Relaxed structures from a DFT study of these cases:
- bis(cyclopentadienyl)dimethylhafnium adsorbed on bare Ru(0001)
- the reaction HfCp2Me2 → Hf(C5H5)Me2* + C5H5* (HfCp2Me2 = bis(cyclopentadienyl)dimethylhafnium) on bare Ru(0001)
- the reaction HfCp2Me2 → C12H15Hf* + H* (by C-H scission; HfCp2Me2 = bis(cyclopentadienyl)dimethylhafnium) on bare Ru(0001)
- the reaction HfCp2Me2 → Hf(C5H5)2Me* + Me* (HfCp2Me2 = bis(cyclopentadienyl)dimethylhafnium) on bare Ru(0001)

They can include metastable forms and reference structures, such as a clean host or a free molecule. Learned potentials proposed many of the starting structures, and made any amorphous part.

A slab (C12H16HfRu64), relaxed in r2SCAN+rVV10 with the first 32 atoms held:
93
Lattice="10.788 0 0 -5.394 9.3427 0 0 0 27.5" pbc="T T F"
Ru 0 1.557 6
Ru 2.697 1.557 6
Ru 5.394 1.557 6
Ru 8.091 1.557 6
Ru -1.348 3.893 6
Ru 1.348 3.893 6
Ru 4.045 3.893 6
Ru 6.743 3.893 6
Ru -2.697 6.228 6
Ru 0 6.228 6
Ru 2.697 6.228 6
Ru 5.394 6.228 6
Ru -4.045 8.564 6
Ru -1.348 8.564 6
Ru 1.348 8.564 6
Ru 4.045 8.564 6
Ru 1.348 0.779 8.126
Ru 4.045 0.779 8.126
Ru 6.743 0.779 8.126
Ru 9.44 0.779 8.126
Ru 0 3.114 8.126
Ru 2.697 3.114 8.126
Ru 5.394 3.114 8.126
Ru 8.091 3.114 8.126
Ru -1.348 5.45 8.126
Ru 1.348 5.45 8.126
Ru 4.045 5.45 8.126
Ru 6.743 5.45 8.126
Ru -2.697 7.786 8.126
Ru 0 7.786 8.126
Ru 2.697 7.786 8.126
Ru 5.394 7.786 8.126
Ru -0.009 1.563 10.246
Ru 1.346 3.893 10.243
Ru -2.694 6.235 10.249
Ru -0.007 6.233 10.247
Ru 2.696 6.231 10.243
Ru 5.392 6.233 10.249
Ru -4.04 8.561 10.238
Ru -1.352 8.559 10.249
Ru 4.036 8.569 10.246
Ru 2.693 1.557 10.25
Ru 5.393 1.559 10.262
Ru 8.087 1.56 10.263
Ru -1.347 3.897 10.261
Ru 4.039 3.897 10.259
Ru 6.741 3.893 10.262
Ru 1.346 8.561 10.261
Ru 1.36 0.801 12.322
Ru 4.081 0.794 12.287
Ru 6.744 0.773 12.307
Ru 9.39 0.806 12.301
Ru 2.701 3.138 12.294
Ru 5.384 3.12 12.302
Ru 8.097 3.116 12.307
Ru -0.01 3.155 12.298
Ru -1.332 5.436 12.3
Ru 1.349 5.45 12.308
Ru 4.027 5.435 12.294
Ru 6.746 5.413 12.286
Ru 0.021 7.779 12.3
Ru 2.656 7.774 12.298
Ru 5.38 7.765 12.327
Ru -2.69 7.782 12.428
C -5.134 9.17 14.312
H 10.123 0.351 14.538
C 1.584 0.453 14.463
C -3.534 7.436 14.526
C 5.803 7.713 14.465
C -2.823 8.698 14.525
H 1.752 1.447 14.865
H -3.132 6.502 14.89
H 5.039 7.053 14.864
H -1.815 8.836 14.888
H -0.78 1.915 16.321
H 3.323 8.897 16.293
Hf -4.331 8.71 16.659
C 10.119 1.121 17.048
H 6.117 5.898 17.035
C 4.044 9.219 17.033
H 3.201 1.224 17.076
H -2.971 6.334 17.179
H -1.592 8.914 17.157
C 2.966 0.219 17.446
C 6.801 6.652 17.443
C 0.171 1.144 18.182
C 4.468 8.477 18.158
H 4.149 7.48 18.417
H 2.965 0.275 18.538
H 0.834 1.947 18.464
H 6.72 6.599 18.532
C 5.412 9.258 18.862
H -4.836 8.953 19.746

A slab (C12H16HfRu64), relaxed in r2SCAN+rVV10 with the first 32 atoms held:
93
Lattice="10.788 0 0 -5.394 9.3427 0 0 0 27.5" pbc="T T F"
Ru 0 1.557 6
Ru 2.697 1.557 6
Ru 5.394 1.557 6
Ru 8.091 1.557 6
Ru -1.348 3.893 6
Ru 1.348 3.893 6
Ru 4.045 3.893 6
Ru 6.743 3.893 6
Ru -2.697 6.228 6
Ru 0 6.228 6
Ru 2.697 6.228 6
Ru 5.394 6.228 6
Ru -4.045 8.564 6
Ru -1.348 8.564 6
Ru 1.348 8.564 6
Ru 4.045 8.564 6
Ru 1.348 0.779 8.126
Ru 4.045 0.779 8.126
Ru 6.743 0.779 8.126
Ru 9.44 0.779 8.126
Ru 0 3.114 8.126
Ru 2.697 3.114 8.126
Ru 5.394 3.114 8.126
Ru 8.091 3.114 8.126
Ru -1.348 5.45 8.126
Ru 1.348 5.45 8.126
Ru 4.045 5.45 8.126
Ru 6.743 5.45 8.126
Ru -2.697 7.786 8.126
Ru 0 7.786 8.126
Ru 2.697 7.786 8.126
Ru 5.394 7.786 8.126
Ru 1.338 3.893 10.201
Ru -2.698 6.227 10.24
Ru -4.051 8.567 10.246
Ru -1.351 8.571 10.243
Ru 1.343 8.559 10.23
Ru 4.049 8.568 10.228
Ru -0.003 1.567 10.272
Ru 2.69 1.555 10.279
Ru 5.385 1.556 10.258
Ru 8.097 1.572 10.262
Ru -1.335 3.868 10.27
Ru 4.057 3.886 10.255
Ru 6.735 3.89 10.253
Ru -0.003 6.234 10.251
Ru 2.691 6.227 10.251
Ru 5.392 6.227 10.254
Ru 4.063 0.773 12.295
Ru 6.707 0.767 12.302
Ru 2.712 3.121 12.319
Ru 5.363 3.113 12.297
Ru -1.36 5.488 12.274
Ru 1.328 5.456 12.309
Ru 4.086 5.456 12.278
Ru 6.717 5.484 12.281
Ru -2.676 7.745 12.284
Ru 5.403 7.743 12.279
Ru -0.049 7.786 12.287
Ru 2.715 7.764 12.287
Ru 1.335 0.747 12.372
Ru 9.353 0.749 12.391
Ru 8.087 3.143 12.377
Ru 0.028 3.122 12.467
C 1.344 3.963 13.969
C 8.212 0.024 14.071
H 2.171 0.161 14.078
H 2.418 3.548 14.141
H 7.3 3.817 14.094
H 1.499 5.135 14.101
H 7.12 0.338 14.186
H 2.799 8.227 14.204
C 1.361 0.425 14.815
Hf -0.809 1.797 14.783
C 8.044 3.442 14.847
H -1.179 5.036 14.837
H 5.422 7.975 14.759
H 0.962 3.81 14.989
H 8.517 0.225 15.139
C -1.623 4.177 15.327
C -5.043 8.881 15.265
C 1.52 1.431 15.811
H 6.885 1.79 15.781
H 2.269 2.206 15.794
C 7.726 2.465 15.829
C 10.641 0.023 16.492
C -1.225 3.618 16.55
C 0.607 1.173 16.844
C 8.666 2.559 16.866
H 4.475 8.904 17.091
H -0.4 3.956 17.161
H 0.498 1.745 17.752
H 8.691 1.95 17.757

A slab (C12H16HfRu64), relaxed in r2SCAN+rVV10 with the first 32 atoms held:
93
Lattice="10.788 0 0 -5.394 9.3427 0 0 0 27.5" pbc="T T F"
Ru 0 1.557 6
Ru 2.697 1.557 6
Ru 5.394 1.557 6
Ru 8.091 1.557 6
Ru -1.348 3.893 6
Ru 1.348 3.893 6
Ru 4.045 3.893 6
Ru 6.743 3.893 6
Ru -2.697 6.228 6
Ru 0 6.228 6
Ru 2.697 6.228 6
Ru 5.394 6.228 6
Ru -4.045 8.564 6
Ru -1.348 8.564 6
Ru 1.348 8.564 6
Ru 4.045 8.564 6
Ru 1.348 0.779 8.126
Ru 4.045 0.779 8.126
Ru 6.743 0.779 8.126
Ru 9.44 0.779 8.126
Ru 0 3.114 8.126
Ru 2.697 3.114 8.126
Ru 5.394 3.114 8.126
Ru 8.091 3.114 8.126
Ru -1.348 5.45 8.126
Ru 1.348 5.45 8.126
Ru 4.045 5.45 8.126
Ru 6.743 5.45 8.126
Ru -2.697 7.786 8.126
Ru 0 7.786 8.126
Ru 2.697 7.786 8.126
Ru 5.394 7.786 8.126
Ru 8.089 1.556 10.25
Ru -1.348 3.896 10.25
Ru -0.009 6.226 10.242
Ru 2.704 6.225 10.243
Ru 1.346 8.573 10.242
Ru -0.006 1.561 10.259
Ru 2.699 1.561 10.26
Ru 5.392 1.555 10.252
Ru 1.347 3.884 10.255
Ru 4.041 3.897 10.252
Ru 6.74 3.894 10.253
Ru -2.696 6.231 10.251
Ru 5.388 6.231 10.252
Ru -4.048 8.561 10.26
Ru -1.358 8.57 10.255
Ru 4.052 8.57 10.255
Ru 1.345 0.782 12.309
Ru 4.036 0.789 12.306
Ru 6.741 0.818 12.301
Ru 9.442 0.791 12.306
Ru -0.008 3.106 12.306
Ru 2.699 3.105 12.307
Ru 5.39 3.115 12.305
Ru 8.089 3.115 12.305
Ru -1.383 5.433 12.299
Ru 4.075 5.433 12.304
Ru 1.344 5.455 12.313
Ru 6.739 5.454 12.305
Ru -2.711 7.788 12.306
Ru -0.002 7.786 12.318
Ru 2.69 7.789 12.314
Ru 5.402 7.787 12.306
C 1.365 6.997 14.073
H 1.374 5.89 14.289
H 0.395 7.549 14.304
H 2.322 7.553 14.292
H 6.347 0.551 15.122
H -1.381 5.91 15.177
H 0.549 4.081 15.498
H 3.493 9.182 15.583
H 3.178 4.984 15.988
H 4.036 6.529 16.005
C 6.739 0.163 16.058
C -0.813 5.739 16.086
C 0.204 4.771 16.257
C 2.686 9.134 16.303
C 3.267 5.94 16.519
Hf 1.316 7.023 16.475
C 0.599 9.268 17.233
C -0.951 6.452 17.297
H 4.94 0.122 17.36
H 3.659 5.712 17.516
H -1.656 7.246 17.484
C 0.691 4.875 17.579
C 2.778 8.679 17.638
H 1.477 4.276 18.01
H 3.671 8.317 18.121
C -0.017 5.917 18.225
C 1.488 8.756 18.216
H 1.231 8.5 19.232
H 0.11 6.229 19.25

A slab (C12H16HfRu64), relaxed in r2SCAN+rVV10 with the first 32 atoms held:
93
Lattice="10.788 0 0 -5.394 9.3427 0 0 0 27.5" pbc="T T F"
Ru 0 1.557 6
Ru 2.697 1.557 6
Ru 5.394 1.557 6
Ru 8.091 1.557 6
Ru -1.348 3.893 6
Ru 1.348 3.893 6
Ru 4.045 3.893 6
Ru 6.743 3.893 6
Ru -2.697 6.228 6
Ru 0 6.228 6
Ru 2.697 6.228 6
Ru 5.394 6.228 6
Ru -4.045 8.564 6
Ru -1.348 8.564 6
Ru 1.348 8.564 6
Ru 4.045 8.564 6
Ru 1.348 0.779 8.126
Ru 4.045 0.779 8.126
Ru 6.743 0.779 8.126
Ru 9.44 0.779 8.126
Ru 0 3.114 8.126
Ru 2.697 3.114 8.126
Ru 5.394 3.114 8.126
Ru 8.091 3.114 8.126
Ru -1.348 5.45 8.126
Ru 1.348 5.45 8.126
Ru 4.045 5.45 8.126
Ru 6.743 5.45 8.126
Ru -2.697 7.786 8.126
Ru 0 7.786 8.126
Ru 2.697 7.786 8.126
Ru 5.394 7.786 8.126
Ru 2.687 1.562 10.246
Ru 5.4 1.554 10.238
Ru 8.087 1.552 10.249
Ru 4.037 3.899 10.246
Ru 6.738 3.893 10.249
Ru 5.391 6.228 10.243
Ru -4.046 8.567 10.243
Ru -1.351 8.568 10.249
Ru 1.352 8.571 10.249
Ru 4.039 8.568 10.248
Ru -0.003 1.554 10.261
Ru -1.35 3.895 10.262
Ru 1.344 3.895 10.264
Ru -2.703 6.232 10.259
Ru -0.002 6.229 10.262
Ru 2.698 6.232 10.261
Ru 1.308 0.767 12.298
Ru 4.032 0.758 12.323
Ru 9.46 0.772 12.3
Ru 0.001 3.108 12.307
Ru 2.648 3.142 12.302
Ru 5.405 3.137 12.322
Ru 8.126 3.13 12.287
Ru -1.358 5.456 12.302
Ru 1.355 5.452 12.307
Ru 4.036 5.491 12.298
Ru 6.747 5.474 12.294
Ru 0.004 7.748 12.287
Ru -2.716 7.77 12.294
Ru 2.713 7.771 12.3
Ru 5.395 7.785 12.308
Ru 6.75 0.775 12.43
C 4.309 2.178 14.306
C 5.894 0.432 14.528
C 4.445 0.72 14.462
C 6.615 1.688 14.529
H 3.386 2.709 14.53
C 5.637 2.794 14.462
H 3.676 0.067 14.861
H 7.622 1.819 14.896
H 5.812 3.787 14.863
H 0.894 8.838 14.894
H 1.964 1.941 16.267
H 3.281 4.287 16.297
Hf 5.095 1.721 16.657
C 2.683 2.257 17.011
C 3.378 3.494 17.027
H 7.251 3.553 17.089
H -0.685 8.258 17.056
H 7.836 1.894 17.173
H 1.023 8.667 17.186
C 7.003 2.55 17.455
C 0.014 9.005 17.45
C 3.09 1.515 18.142
C 4.211 3.511 18.167
H 2.758 0.522 18.402
H 6.995 2.605 18.548
H 4.881 4.307 18.451
H -0.062 8.967 18.541
C 4.039 2.286 18.85
H 4.567 1.979 19.74

A slab (C12H16HfRu64), relaxed in r2SCAN+rVV10 with the first 32 atoms held:
93
Lattice="10.788 0 0 -5.394 9.3427 0 0 0 27.5" pbc="T T F"
Ru 0 1.557 6
Ru 2.697 1.557 6
Ru 5.394 1.557 6
Ru 8.091 1.557 6
Ru -1.348 3.893 6
Ru 1.349 3.893 6
Ru 4.046 3.893 6
Ru 6.743 3.893 6
Ru -2.697 6.229 6
Ru 0 6.229 6
Ru 2.697 6.229 6
Ru 5.394 6.229 6
Ru -4.045 8.564 6
Ru -1.348 8.564 6
Ru 1.349 8.564 6
Ru 4.046 8.564 6
Ru 1.349 0.779 8.126
Ru 4.045 0.779 8.126
Ru 6.743 0.779 8.126
Ru 9.44 0.779 8.126
Ru 0 3.114 8.126
Ru 2.697 3.114 8.126
Ru 5.394 3.114 8.126
Ru 8.091 3.114 8.126
Ru -1.348 5.45 8.126
Ru 1.349 5.45 8.126
Ru 4.046 5.45 8.126
Ru 6.743 5.45 8.126
Ru -2.697 7.786 8.126
Ru 0 7.786 8.126
Ru 2.697 7.786 8.126
Ru 5.394 7.786 8.126
Ru 8.08 1.547 10.231
Ru 2.694 1.563 10.25
Ru -1.353 3.892 10.213
Ru 1.34 3.89 10.249
Ru 4.041 3.896 10.237
Ru 2.691 6.225 10.249
Ru -4.058 8.554 10.234
Ru 4.059 8.569 10.246
Ru -0.007 1.557 10.267
Ru 5.387 1.558 10.26
Ru 6.745 3.899 10.255
Ru -2.698 6.224 10.251
Ru -0.013 6.237 10.256
Ru 5.395 6.236 10.251
Ru -1.344 8.552 10.258
Ru 1.344 8.571 10.253
Ru 1.303 0.806 12.279
Ru 4.045 0.793 12.307
Ru 6.75 0.824 12.32
Ru 9.431 0.782 12.333
Ru 0.004 3.142 12.287
Ru 2.701 3.12 12.285
Ru 5.361 3.148 12.279
Ru 8.103 3.106 12.328
Ru -1.352 5.393 12.324
Ru 4.086 5.433 12.277
Ru 6.708 5.438 12.338
Ru 2.722 7.767 12.312
Ru 5.374 7.776 12.292
Ru 1.328 5.42 12.353
Ru 0 7.786 12.382
Ru -2.727 7.904 12.396
C 8.121 1.556 14.02
C 1.61 7.105 14.127
H 3.661 0.503 14.243
H 2.641 7.633 14.182
C -2.52 9.02 14.245
H 9.02 1.045 14.441
H 8.16 2.605 14.396
H 7.232 1.09 14.49
Hf -2.274 6.456 14.521
H 1.943 0.184 14.555
C 1.536 5.741 14.636
H 5.927 4.611 14.692
H 2.377 5.058 14.689
C 0.465 7.821 14.67
H 0.457 8.893 14.816
H -2.18 8.548 15.207
H 5.531 7.183 15.312
C 6.529 5.195 15.379
C 0.434 5.668 15.522
C -0.184 6.929 15.605
C 6.297 6.547 15.734
H 8.035 3.723 16.126
C 7.625 4.721 16.146
H 0.182 4.798 16.115
H -0.727 7.279 16.476
C -3.539 6.906 16.717
C -2.729 5.776 16.977
H -3.453 7.873 17.192
H -1.912 5.727 17.683

A slab (C12H16HfRu64), relaxed in r2SCAN+rVV10 with the first 32 atoms held:
93
Lattice="10.788 0 0 -5.394 9.3427 0 0 0 27.5" pbc="T T F"
Ru 0 1.557 6
Ru 2.697 1.557 6
Ru 5.394 1.557 6
Ru 8.091 1.557 6
Ru -1.348 3.893 6
Ru 1.348 3.893 6
Ru 4.045 3.893 6
Ru 6.743 3.893 6
Ru -2.697 6.228 6
Ru 0 6.228 6
Ru 2.697 6.228 6
Ru 5.394 6.228 6
Ru -4.045 8.564 6
Ru -1.348 8.564 6
Ru 1.348 8.564 6
Ru 4.045 8.564 6
Ru 1.348 0.779 8.126
Ru 4.045 0.779 8.126
Ru 6.743 0.779 8.126
Ru 9.44 0.779 8.126
Ru 0 3.114 8.126
Ru 2.697 3.114 8.126
Ru 5.394 3.114 8.126
Ru 8.091 3.114 8.126
Ru -1.348 5.45 8.126
Ru 1.348 5.45 8.126
Ru 4.045 5.45 8.126
Ru 6.743 5.45 8.126
Ru -2.697 7.786 8.126
Ru 0 7.786 8.126
Ru 2.697 7.786 8.126
Ru 5.394 7.786 8.126
Ru 8.087 1.544 10.248
Ru 2.698 1.57 10.244
Ru -1.347 3.894 10.214
Ru 4.036 3.899 10.235
Ru 5.395 6.23 10.248
Ru -4.058 8.554 10.231
Ru 1.349 8.557 10.243
Ru 4.052 8.573 10.241
Ru -0.012 1.562 10.264
Ru 5.388 1.558 10.256
Ru 1.34 3.886 10.255
Ru 6.741 3.904 10.257
Ru -2.7 6.22 10.258
Ru -0.018 6.239 10.261
Ru 2.696 6.226 10.255
Ru -1.337 8.554 10.259
Ru 1.294 0.81 12.277
Ru 4.024 0.787 12.305
Ru 6.741 0.832 12.298
Ru 9.468 0.767 12.29
Ru -0.012 3.127 12.295
Ru 2.692 3.123 12.284
Ru 5.407 3.119 12.318
Ru 8.084 3.104 12.316
Ru -1.35 5.394 12.335
Ru 4.083 5.436 12.276
Ru 2.731 7.787 12.321
Ru 5.368 7.788 12.289
Ru 1.33 5.421 12.353
Ru 6.714 5.471 12.352
Ru 0.001 7.784 12.393
Ru -2.722 7.913 12.387
C 6.769 2.288 14.011
C 1.615 7.109 14.125
H 3.693 0.574 14.202
H 2.638 7.653 14.19
C -2.475 9.064 14.216
H 7.679 2.827 14.371
H 6.838 1.277 14.463
H 5.885 2.78 14.468
Hf -2.238 6.51 14.524
H 1.991 0.214 14.556
H 5.821 4.908 14.646
C 1.548 5.739 14.621
H 2.397 5.065 14.675
C 0.472 7.815 14.688
H 0.469 8.884 14.847
H -2.084 8.607 15.165
C 6.467 5.431 15.346
H 5.63 7.491 15.269
C 0.456 5.656 15.522
C -0.157 6.916 15.63
C 6.334 6.795 15.705
H 7.839 3.842 16.124
H 0.212 4.78 16.109
C 7.505 4.868 16.137
H -0.692 7.256 16.51
C -3.499 7.074 16.708
C -2.784 5.883 16.978
H -3.346 8.029 17.189
H -1.987 5.768 17.699

A slab (C12H16HfRu64), relaxed in r2SCAN+rVV10 with the first 32 atoms held:
93
Lattice="10.788 0 0 -5.394 9.3427 0 0 0 27.5" pbc="T T F"
Ru 0 1.557 6
Ru 2.697 1.557 6
Ru 5.394 1.557 6
Ru 8.091 1.557 6
Ru -1.348 3.893 6
Ru 1.348 3.893 6
Ru 4.045 3.893 6
Ru 6.743 3.893 6
Ru -2.697 6.228 6
Ru 0 6.228 6
Ru 2.697 6.228 6
Ru 5.394 6.228 6
Ru -4.045 8.564 6
Ru -1.348 8.564 6
Ru 1.348 8.564 6
Ru 4.045 8.564 6
Ru 1.348 0.779 8.126
Ru 4.045 0.779 8.126
Ru 6.743 0.779 8.126
Ru 9.44 0.779 8.126
Ru 0 3.114 8.126
Ru 2.697 3.114 8.126
Ru 5.394 3.114 8.126
Ru 8.091 3.114 8.126
Ru -1.348 5.45 8.126
Ru 1.348 5.45 8.126
Ru 4.045 5.45 8.126
Ru 6.743 5.45 8.126
Ru -2.697 7.786 8.126
Ru 0 7.786 8.126
Ru 2.697 7.786 8.126
Ru 5.394 7.786 8.126
Ru 5.394 1.556 10.245
Ru -1.36 3.892 10.248
Ru 4.043 3.896 10.244
Ru -2.704 6.222 10.247
Ru -0.011 6.225 10.241
Ru 5.388 6.228 10.25
Ru -0.001 1.553 10.251
Ru 2.696 1.56 10.254
Ru 8.086 1.556 10.254
Ru 1.345 3.895 10.255
Ru 6.744 3.894 10.255
Ru 2.702 6.228 10.252
Ru -4.05 8.568 10.25
Ru -1.348 8.564 10.252
Ru 1.347 8.572 10.255
Ru 4.042 8.568 10.261
Ru 1.352 0.78 12.3
Ru 4.029 0.806 12.291
Ru 6.745 0.8 12.297
Ru 9.436 0.779 12.302
Ru 0.001 3.07 12.293
Ru 2.709 3.092 12.291
Ru 5.375 3.108 12.307
Ru 8.075 3.098 12.32
Ru 4.069 5.447 12.295
Ru 1.36 5.459 12.321
Ru 6.719 5.459 12.32
Ru -2.74 7.816 12.285
Ru -0.001 7.799 12.33
Ru 2.726 7.806 12.295
Ru 5.392 7.786 12.302
Ru -1.346 5.453 12.412
H -2.711 4.696 13.39
C -0.188 6.132 13.988
H 1.226 4.444 14.61
C 1.013 5.507 14.593
C -0.247 7.46 14.623
H -1.109 8.115 14.622
H -0.366 3.037 15.109
H 8.685 3.252 15.277
H -3.244 7.359 15.255
C 1.586 6.422 15.533
C 0.824 7.581 15.566
C -1.143 3.466 15.758
H 6.929 4.846 15.884
H 2.447 6.212 16.15
C -2.973 6.859 16.177
H 0.998 8.438 16.201
Hf -0.811 5.624 16.284
C 7.471 5.534 16.516
H -1.122 2.888 16.693
C -2.233 7.41 17.256
H -1.831 8.411 17.304
H 1.369 4.494 17.614
C -2.79 5.26 17.798
C 0.536 5.098 17.991
H 7.936 4.316 18.317
C -2.131 6.421 18.262
H 0.972 5.951 18.523
H 0.001 4.492 18.729
H -1.615 6.524 19.202

A slab (C12H16HfRu64), relaxed in r2SCAN+rVV10 with the first 32 atoms held:
93
Lattice="10.788 0 0 -5.394 9.3427 0 0 0 27.5" pbc="T T F"
Ru 0 1.557 6
Ru 2.697 1.557 6
Ru 5.394 1.557 6
Ru 8.091 1.557 6
Ru -1.348 3.893 6
Ru 1.349 3.893 6
Ru 4.046 3.893 6
Ru 6.743 3.893 6
Ru -2.697 6.229 6
Ru 0 6.229 6
Ru 2.697 6.229 6
Ru 5.394 6.229 6
Ru -4.045 8.564 6
Ru -1.348 8.564 6
Ru 1.349 8.564 6
Ru 4.046 8.564 6
Ru 1.349 0.779 8.126
Ru 4.045 0.779 8.126
Ru 6.743 0.779 8.126
Ru 9.44 0.779 8.126
Ru 0 3.114 8.126
Ru 2.697 3.114 8.126
Ru 5.394 3.114 8.126
Ru 8.091 3.114 8.126
Ru -1.348 5.45 8.126
Ru 1.349 5.45 8.126
Ru 4.046 5.45 8.126
Ru 6.743 5.45 8.126
Ru -2.697 7.786 8.126
Ru 0 7.786 8.126
Ru 2.697 7.786 8.126
Ru 5.394 7.786 8.126
Ru 2.681 1.568 10.248
Ru 8.09 1.576 10.23
Ru 1.35 3.882 10.241
Ru 4.039 3.895 10.235
Ru 6.743 3.898 10.239
Ru 0.001 6.228 10.248
Ru 1.358 8.57 10.25
Ru 4.057 8.556 10.232
Ru 5.394 1.547 10.257
Ru -0.007 1.557 10.254
Ru -1.362 3.887 10.25
Ru -2.691 6.237 10.269
Ru 2.688 6.236 10.271
Ru 5.394 6.225 10.259
Ru -4.06 8.564 10.259
Ru -1.357 8.572 10.251
Ru 4.053 0.779 12.289
Ru 6.772 0.763 12.291
Ru 9.387 0.758 12.315
Ru 2.708 3.128 12.278
Ru 5.402 3.114 12.302
Ru 8.104 3.091 12.305
Ru -1.349 5.487 12.279
Ru 1.337 5.468 12.29
Ru -2.671 7.783 12.284
Ru 0.004 7.798 12.293
Ru 2.686 7.833 12.293
Ru 5.381 7.81 12.303
Ru 1.419 0.739 12.432
Ru -0.012 3.216 12.418
Ru 4.026 5.472 12.384
Ru 6.767 5.476 12.388
H 3.293 1.113 14.425
C 5.413 3.564 14.413
C 4.23 4.432 14.429
C 6.572 4.465 14.445
H 1.124 4.77 14.405
C 2.245 0.749 14.486
Hf -0.137 1.52 14.471
C 0.317 4.005 14.452
C 4.645 5.807 14.48
C 6.121 5.823 14.486
H 3.27 4.088 14.802
H 7.548 4.148 14.799
H -0.548 4.528 14.877
H 4.051 6.588 14.937
H 6.697 6.629 14.924
H 5.42 2.631 14.969
H -3.094 9.104 14.955
H 3.059 8.665 15.191
H 1.897 1.435 15.311
H 0.729 3.395 15.305
H 7.656 1.829 15.564
C 9.003 0.072 15.739
C 8.575 1.406 15.941
H 5.455 8.353 16.397
C 4.865 9.258 16.371
C 9.561 2.072 16.704
C -0.179 1.157 16.967
H -1.26 3.104 17.023
H 0.709 1.356 17.548

A slab (C12H16HfRu64), relaxed in r2SCAN+rVV10 with the first 32 atoms held:
93
Lattice="10.788 0 0 -5.394 9.3427 0 0 0 27.5" pbc="T T F"
Ru 0 1.557 6
Ru 2.697 1.557 6
Ru 5.394 1.557 6
Ru 8.091 1.557 6
Ru -1.348 3.893 6
Ru 1.348 3.893 6
Ru 4.045 3.893 6
Ru 6.743 3.893 6
Ru -2.697 6.228 6
Ru 0 6.228 6
Ru 2.697 6.228 6
Ru 5.394 6.228 6
Ru -4.045 8.564 6
Ru -1.348 8.564 6
Ru 1.348 8.564 6
Ru 4.045 8.564 6
Ru 1.348 0.779 8.126
Ru 4.045 0.779 8.126
Ru 6.743 0.779 8.126
Ru 9.44 0.779 8.126
Ru 0 3.114 8.126
Ru 2.697 3.114 8.126
Ru 5.394 3.114 8.126
Ru 8.091 3.114 8.126
Ru -1.348 5.45 8.126
Ru 1.348 5.45 8.126
Ru 4.045 5.45 8.126
Ru 6.743 5.45 8.126
Ru -2.697 7.786 8.126
Ru 0 7.786 8.126
Ru 2.697 7.786 8.126
Ru 5.394 7.786 8.126
Ru 2.693 1.56 10.224
Ru 8.094 1.57 10.249
Ru 1.341 3.887 10.245
Ru 6.734 3.893 10.238
Ru -2.69 6.231 10.228
Ru -0.005 6.232 10.24
Ru 5.377 6.228 10.245
Ru -4.056 8.559 10.221
Ru -1.351 8.566 10.249
Ru 1.338 8.566 10.25
Ru 4.057 8.566 10.247
Ru 0.001 1.556 10.252
Ru 5.387 1.558 10.275
Ru -1.356 3.88 10.266
Ru 4.05 3.892 10.26
Ru 2.687 6.225 10.27
Ru 1.391 0.734 12.318
Ru 4.009 0.766 12.303
Ru 6.729 0.766 12.308
Ru 2.727 3.11 12.286
Ru 5.374 3.082 12.311
Ru -1.387 5.459 12.336
Ru 1.345 5.453 12.284
Ru 4.003 5.468 12.287
Ru 6.679 5.484 12.323
Ru 2.702 7.739 12.285
Ru -2.692 7.815 12.286
Ru -0.024 7.784 12.292
Ru 5.374 7.811 12.289
Ru 9.349 0.705 12.39
Ru 8.053 3.128 12.408
Ru 0.048 3.154 12.388
C 8.281 0.403 14.246
H 7.175 0.692 14.23
C 6.941 3.649 14.438
C 6.43 5.021 14.425
C -1.987 5.124 14.423
C -3.224 5.9 14.39
Hf 0.064 1.333 14.475
C 0.744 3.599 14.485
C 8.375 3.71 14.49
H 0.764 4.698 14.452
H 2.882 8.712 14.626
H -3.256 6.938 14.695
H 6.364 2.818 14.832
H 1.765 3.307 14.781
H 5.451 5.282 14.81
H -1.158 5.488 15.025
H 8.554 1.027 15.129
H 8.924 2.99 15.091
H -2.82 8.934 15.26
H 0.106 3.437 15.391
H 5.581 7.645 15.441
C -3.702 9.271 15.782
C -4.952 8.599 15.879
C 1.583 1.143 16.494
H 2.365 1.88 16.599
C 10.367 0.058 16.659
H 3.955 9.158 16.923
C 0.271 1.234 17.024
H -0.117 2.038 17.632
